Monoclinic Ba2Ag2TiSe4S from first principles

This crystal was modelled from Sr2Ag2ZrS5 (C2/m; itself a constructed crystal) by replacing 80% of the S by Se in an ordered pattern, then replacing Sr by Ba, then replacing Zr by Ti.

How was it computed?
VASP relaxed the cell in PBEsol, with PBE PAW potentials (S, Ti_sv, Se, Ag, Ba_sv_GW), a 520 eV cutoff, Gaussian smearing of 0.1 eV. A copy was also relaxed with the machine-learned potential PET-OMAD-S.

Computing times, on virtual CPUs of a shared Intel Xeon server
Method | k-points | One run
PBEsol (VASP) | 8×8×8 | not given
r2SCAN (VASP) | 8×8×8 | not given
PET-OMAD-S | n/a | under 1 s on 1 CPU
PBEsol+DMFT (w2dynamics) | 10×10×10 | 22 min on 16 CPUs
One run is the wall time to compute the 10-atom cell from scratch, at fixed geometry with those k-points, plus any analysis of its bands, orbitals and charges, which differs between methods. DMFT's k-points and times are for primitive cells, which can have fewer atoms, and one run covers its bands and all the iterations of its loop.

A machine-learned potential finds that this structure, once disturbed, distorts and gains at least 47 meV per atom. The formation energy's elemental references include the S8 molecule. The density of states is a broadened average over interpolated bands, and can be 20% or more from the value at the Fermi level itself.

Where are the atoms?
The crystal is monoclinic (Cm). Its primitive cell in extended XYZ format, in Å:
10
Lattice="0 -3.9923 0 -6.5267 1.9962 0.0132 -1.3283 1.9962 -9.305" pbc="T T T"
Se -3.933 0 -4.628
Se -7.219 0 -6.819
Se -0.635 0 -2.475
Se -4.927 0 -0.392
S -2.88 0 -8.9
Ba -3.242 -1.996 -2.281
Ba -4.534 1.996 -6.984
Ti -0.089 0 -0.001
Ag -6.431 0 -3.971
Ag -1.458 0 -5.362

What does the calculation predict?
Formation energy (eV/atom): PBEsol gives −1.179, PET-OMAD-S gives −1.167
Volume per atom (Å³): PBEsol gives 24.25, PET-OMAD-S gives 24.32
Density of states at E_F (states/eV per atom): PBEsol gives 0.13

It has no band gap in PBEsol, and the states at the Fermi level are mainly Ti d and Se p. Dynamical mean-field theory (PBEsol+DMFT in w2dynamics; U = 3.7 eV and J = 0.57 eV on Ti d; a static U of 3 eV on S p and 3 eV on Se p) describes the paramagnet at 600 K. Such results depend on U and J, and some true Mott insulators stay metals. The paramagnet is a Fermi liquid. It has a mass enhancement of 1.1 and no large unscreened d moment.

What is known of its stability?
At 0 K, PET-OMAD-S finds it unstable, with imaginary vibration at the zone centre (down to 94i cm⁻¹).